Relaxed structures from a DFT study of a free-standing 0.84 nm thick (100) film of PtSi (Pnma); 12 atomic layers, both faces Si-terminated and cut 0.96 Å above the next Pt layer

They can include metastable forms, forms that only their symmetry keeps from distorting, and reference structures, such as a clean host or a free molecule. Many lattices were held, and may come from another functional.

A film (6 Pt and 6 Si atoms), relaxed in PBEsol:
12
Lattice="3.6133 0 0 0 5.953 0 0 0 22.6" pbc="T T F"
Si 2.71 2.419 7.659
Pt 0.903 1.131 8.491
Pt 2.71 4.68 8.543
Si 0.903 3.457 9.421
Si 2.71 0.457 10.279
Pt 0.903 1.835 11.242
Pt 2.71 4.118 11.358
Si 0.903 5.496 12.321
Si 2.71 2.495 13.179
Pt 0.903 1.273 14.057
Pt 2.71 4.822 14.109
Si 0.903 3.534 14.941

A film (6 Pt and 6 Si atoms), relaxed in r2SCAN:
12
Lattice="3.6133 0 0 0 5.953 0 0 0 22.6" pbc="T T F"
Si 2.71 2.432 7.612
Pt 0.903 1.152 8.428
Pt 2.71 4.666 8.541
Si 0.903 3.439 9.395
Si 2.71 0.449 10.27
Pt 0.903 1.822 11.213
Pt 2.71 4.131 11.387
Si 0.903 5.504 12.33
Si 2.71 2.514 13.205
Pt 0.903 1.286 14.059
Pt 2.71 4.801 14.172
Si 0.903 3.521 14.988
